Relaxed crystal structures

Mg6ZnIn5 (P2/m), relaxed in r2SCAN:
{"group": "P2/m", "cell": {"a": 5.372, "b": 6.355, "c": 7.682, "beta": 92.36}, "sites": [["Mg", "2i", 0, 0.2445, 0], ["Mg", "4o", 0.3377, 0.2456, 0.6747], ["Zn", "1d", 0.5, 0, 0], ["In", "1e", 0.5, 0.5, 0], ["In", "2m", 0.1703, 0, 0.3289], ["In", "2n", 0.1668, 0.5, 0.3374]]}

MgIn3Te4 (Pm-3m), relaxed in r2SCAN:
{"group": "Pm-3m", "cell": {"a": 6.172}, "sites": [["Mg", "1a", 0, 0, 0], ["In", "3c", 0, 0.5, 0.5], ["Te", "1b", 0.5, 0.5, 0.5], ["Te", "3d", 0.5, 0, 0]]}

InTe (P63/mmc), relaxed in r2SCAN:
{"group": "P6_3/mmc", "cell": {"a": 4.341, "c": 18.436}, "sites": [["In", "4f", "1/3", "2/3", 0.1743], ["Te", "4f", "1/3", "2/3", 0.5999]]}

Mg5InTe6 (R-3m), relaxed in r2SCAN:
{"group": "R-3m", "cell": {"a": 4.233, "c": 62.761}, "sites": [["In", "3a", 0, 0, 0], ["Mg", "3b", 0, 0, 0.5], ["Mg", "6c", 0, 0, 0.3908], ["Mg", "6c", 0, 0, 0.4455], ["Te", "6c", 0, 0, 0.6971], ["Te", "6c", 0, 0, 0.0849], ["Te", "6c", 0, 0, 0.8061]]}

Zn5InTe6 (R3m), relaxed in r2SCAN:
{"group": "R3m", "cell": {"a": 4.321, "c": 64.733}, "sites": [["Te", "3a", 0, 0, 0], ["Zn", "3a", 0, 0, 0.041], ["Te", "3a", 0, 0, 0.7211], ["Zn", "3a", 0, 0, 0.7621], ["Te", "3a", 0, 0, 0.4424], ["Zn", "3a", 0, 0, 0.4833], ["Te", "3a", 0, 0, 0.1636], ["Zn", "3a", 0, 0, 0.2045], ["Te", "3a", 0, 0, 0.8848], ["Zn", "3a", 0, 0, 0.9257], ["Te", "3a", 0, 0, 0.6082], ["In", "3a", 0, 0, 0.3095]]}

Zn5InTe6 (R3m), relaxed in r2SCAN:
{"group": "R3m", "cell": {"a": 4.333, "c": 129.04}, "sites": [["Te", "3a", 0, 0, 0], ["Zn", "3a", 0, 0, 0.0205], ["Te", "3a", 0, 0, 0.3606], ["Zn", "3a", 0, 0, 0.3812], ["Te", "3a", 0, 0, 0.7213], ["Zn", "3a", 0, 0, 0.7418], ["Te", "3a", 0, 0, 0.082], ["Zn", "3a", 0, 0, 0.1025], ["Te", "3a", 0, 0, 0.4426], ["Zn", "3a", 0, 0, 0.4632], ["Te", "3a", 0, 0, 0.8033], ["Zn", "3a", 0, 0, 0.8238], ["Te", "3a", 0, 0, 0.1639], ["Zn", "3a", 0, 0, 0.1845], ["Te", "3a", 0, 0, 0.5246], ["Zn", "3a", 0, 0, 0.5451], ["Te", "3a", 0, 0, 0.8852], ["Zn", "3a", 0, 0, 0.9058], ["Te", "3a", 0, 0, 0.2459], ["Zn", "3a", 0, 0, 0.2664], ["Te", "3a", 0, 0, 0.6073], ["In", "3a", 0, 0, 0.9585], ["Te", "3a", 0, 0, 0.3075], ["In", "3a", 0, 0, 0.6544]]}

MgZn9In2Te12 (R3m), relaxed in r2SCAN:
{"group": "R3m", "cell": {"a": 4.346, "c": 130.281}, "sites": [["Te", "3a", 0, 0, 0], ["Zn", "3a", 0, 0, 0.0203], ["Te", "3a", 0, 0, 0.3603], ["Zn", "3a", 0, 0, 0.3807], ["Te", "3a", 0, 0, 0.7207], ["Zn", "3a", 0, 0, 0.741], ["Te", "3a", 0, 0, 0.081], ["Zn", "3a", 0, 0, 0.1013], ["Te", "3a", 0, 0, 0.4414], ["Zn", "3a", 0, 0, 0.4617], ["Te", "3a", 0, 0, 0.8017], ["Zn", "3a", 0, 0, 0.822], ["Te", "3a", 0, 0, 0.162], ["Zn", "3a", 0, 0, 0.1824], ["Te", "3a", 0, 0, 0.5224], ["Zn", "3a", 0, 0, 0.5427], ["Te", "3a", 0, 0, 0.8827], ["Zn", "3a", 0, 0, 0.903], ["Te", "3a", 0, 0, 0.2432], ["Mg", "3a", 0, 0, 0.2647], ["Te", "3a", 0, 0, 0.607], ["In", "3a", 0, 0, 0.9585], ["Te", "3a", 0, 0, 0.3079], ["In", "3a", 0, 0, 0.6545]]}

Zn7In2Te9 (R3m), relaxed in r2SCAN:
{"group": "R3m", "cell": {"a": 4.32, "c": 195.461}, "sites": [["Te", "3a", 0, 0, 0], ["Zn", "3a", 0, 0, 0.0136], ["Te", "3a", 0, 0, 0.3514], ["Zn", "3a", 0, 0, 0.3649], ["Te", "3a", 0, 0, 0.7028], ["Zn", "3a", 0, 0, 0.7164], ["Te", "3a", 0, 0, 0.0542], ["Zn", "3a", 0, 0, 0.0678], ["Te", "3a", 0, 0, 0.4056], ["Zn", "3a", 0, 0, 0.4192], ["Te", "3a", 0, 0, 0.757], ["Zn", "3a", 0, 0, 0.7706], ["Te", "3a", 0, 0, 0.1084], ["Zn", "3a", 0, 0, 0.122], ["Te", "3a", 0, 0, 0.4598], ["Zn", "3a", 0, 0, 0.4734], ["Te", "3a", 0, 0, 0.8112], ["Zn", "3a", 0, 0, 0.8248], ["Te", "3a", 0, 0, 0.1626], ["Zn", "3a", 0, 0, 0.1762], ["Te", "3a", 0, 0, 0.514], ["Zn", "3a", 0, 0, 0.5276], ["Te", "3a", 0, 0, 0.8654], ["Zn", "3a", 0, 0, 0.879], ["Te", "3a", 0, 0, 0.2168], ["Zn", "3a", 0, 0, 0.2304], ["Te", "3a", 0, 0, 0.5682], ["Zn", "3a", 0, 0, 0.5817], ["Te", "3a", 0, 0, 0.9201], ["In", "3a", 0, 0, 0.5995], ["Te", "3a", 0, 0, 0.2774], ["In", "3a", 0, 0, 0.6194], ["Te", "3a", 0, 0, 0.9627], ["In", "3a", 0, 0, 0.639], ["Te", "3a", 0, 0, 0.3155], ["In", "3a", 0, 0, 0.6587]]}

Zn5InTe6 (P3m1), relaxed in r2SCAN:
{"group": "P3m1", "cell": {"a": 4.324, "c": 43.318}, "sites": [["Te", "1a", 0, 0, 0], ["Zn", "1a", 0, 0, 0.0611], ["Te", "1b", "1/3", "2/3", 0.0814], ["Zn", "1b", "1/3", "2/3", 0.1426], ["Te", "1c", "2/3", "1/3", 0.1629], ["Zn", "1c", "2/3", "1/3", 0.2241], ["Te", "1a", 0, 0, 0.2443], ["Zn", "1a", 0, 0, 0.3055], ["Te", "1b", "1/3", "2/3", 0.3258], ["Zn", "1b", "1/3", "2/3", 0.387], ["Te", "1c", "2/3", "1/3", 0.4073], ["Zn", "1c", "2/3", "1/3", 0.4685], ["Te", "1a", 0, 0, 0.4888], ["Zn", "1a", 0, 0, 0.55], ["Te", "1b", "1/3", "2/3", 0.5702], ["Zn", "1b", "1/3", "2/3", 0.6315], ["Te", "1c", "2/3", "1/3", 0.6517], ["Zn", "1c", "2/3", "1/3", 0.713], ["Te", "1a", 0, 0, 0.7332], ["Zn", "1a", 0, 0, 0.7942], ["Te", "1b", "1/3", "2/3", 0.8167], ["In", "1c", "2/3", "1/3", 0.8725], ["Te", "1b", "1/3", "2/3", 0.9232], ["In", "1c", "2/3", "1/3", 0.9635]]}

Zn7In2Te9 (P3m1), relaxed in r2SCAN:
{"group": "P3m1", "cell": {"a": 4.32, "c": 65.264}, "sites": [["Te", "1a", 0, 0, 0], ["Zn", "1a", 0, 0, 0.0407], ["Te", "1b", "1/3", "2/3", 0.0542], ["Zn", "1b", "1/3", "2/3", 0.0948], ["Te", "1c", "2/3", "1/3", 0.1083], ["Zn", "1c", "2/3", "1/3", 0.1489], ["Te", "1a", 0, 0, 0.1624], ["Zn", "1a", 0, 0, 0.203], ["Te", "1b", "1/3", "2/3", 0.2165], ["Zn", "1b", "1/3", "2/3", 0.2571], ["Te", "1c", "2/3", "1/3", 0.2706], ["Zn", "1c", "2/3", "1/3", 0.3112], ["Te", "1a", 0, 0, 0.3247], ["Zn", "1a", 0, 0, 0.3653], ["Te", "1b", "1/3", "2/3", 0.3788], ["Zn", "1b", "1/3", "2/3", 0.4194], ["Te", "1c", "2/3", "1/3", 0.4329], ["Zn", "1c", "2/3", "1/3", 0.4735], ["Te", "1a", 0, 0, 0.487], ["Zn", "1a", 0, 0, 0.5276], ["Te", "1b", "1/3", "2/3", 0.5411], ["Zn", "1b", "1/3", "2/3", 0.5817], ["Te", "1c", "2/3", "1/3", 0.5953], ["Zn", "1c", "2/3", "1/3", 0.6359], ["Te", "1a", 0, 0, 0.6494], ["Zn", "1a", 0, 0, 0.69], ["Te", "1b", "1/3", "2/3", 0.7034], ["Zn", "1b", "1/3", "2/3", 0.7439], ["Te", "1c", "2/3", "1/3", 0.7591], ["In", "1b", "1/3", "2/3", 0.7972], ["Te", "1a", 0, 0, 0.8302], ["In", "1b", "1/3", "2/3", 0.8565], ["Te", "1c", "2/3", "1/3", 0.8841], ["In", "1b", "1/3", "2/3", 0.9161], ["Te", "1c", "2/3", "1/3", 0.9479], ["In", "1b", "1/3", "2/3", 0.976]]}

Zn5InTe6 (R3m), relaxed in MS2:
{"group": "R3m", "cell": {"a": 4.287, "c": 127.65}, "sites": [["Te", "3a", 0, 0, 0], ["Zn", "3a", 0, 0, 0.0206], ["Te", "3a", 0, 0, 0.6941], ["Zn", "3a", 0, 0, 0.7146], ["Te", "3a", 0, 0, 0.3881], ["Zn", "3a", 0, 0, 0.4087], ["Te", "3a", 0, 0, 0.0822], ["Zn", "3a", 0, 0, 0.1028], ["Te", "3a", 0, 0, 0.7763], ["Zn", "3a", 0, 0, 0.7968], ["Te", "3a", 0, 0, 0.4703], ["Zn", "3a", 0, 0, 0.4909], ["Te", "3a", 0, 0, 0.1644], ["Zn", "3a", 0, 0, 0.1849], ["Te", "3a", 0, 0, 0.8585], ["Zn", "3a", 0, 0, 0.879], ["Te", "3a", 0, 0, 0.5525], ["Zn", "3a", 0, 0, 0.5731], ["Te", "3a", 0, 0, 0.2466], ["Zn", "3a", 0, 0, 0.2671], ["Te", "3a", 0, 0, 0.9415], ["In", "3a", 0, 0, 0.6252], ["Te", "3a", 0, 0, 0.3064], ["In", "3a", 0, 0, 0.6545]]}
